Relaxed crystal structures

BaNdFe2O5 (P4/mmm), relaxed in r2SCAN+U:
{"group": "P4/mmm", "cell": {"a": 3.973, "c": 7.587}, "sites": [["Ba", "1a", 0, 0, 0], ["Nd", "1b", 0, 0, 0.5], ["Fe", "2h", 0.5, 0.5, 0.2645], ["O", "1c", 0.5, 0.5, 0], ["O", "4i", 0, 0.5, 0.3014]]}

FeOsO4 (I41md), relaxed in r2SCANh:
{"group": "I4_1md", "cell": {"a": 6.461, "c": 6.058}, "sites": [["Fe", "4a", 0, 0, 0], ["Os", "4a", 0, 0, 0.5132], ["O", "8b", 0, 0.3018, -0.0011], ["O", "8b", 0, 0.3024, 0.5168]]}
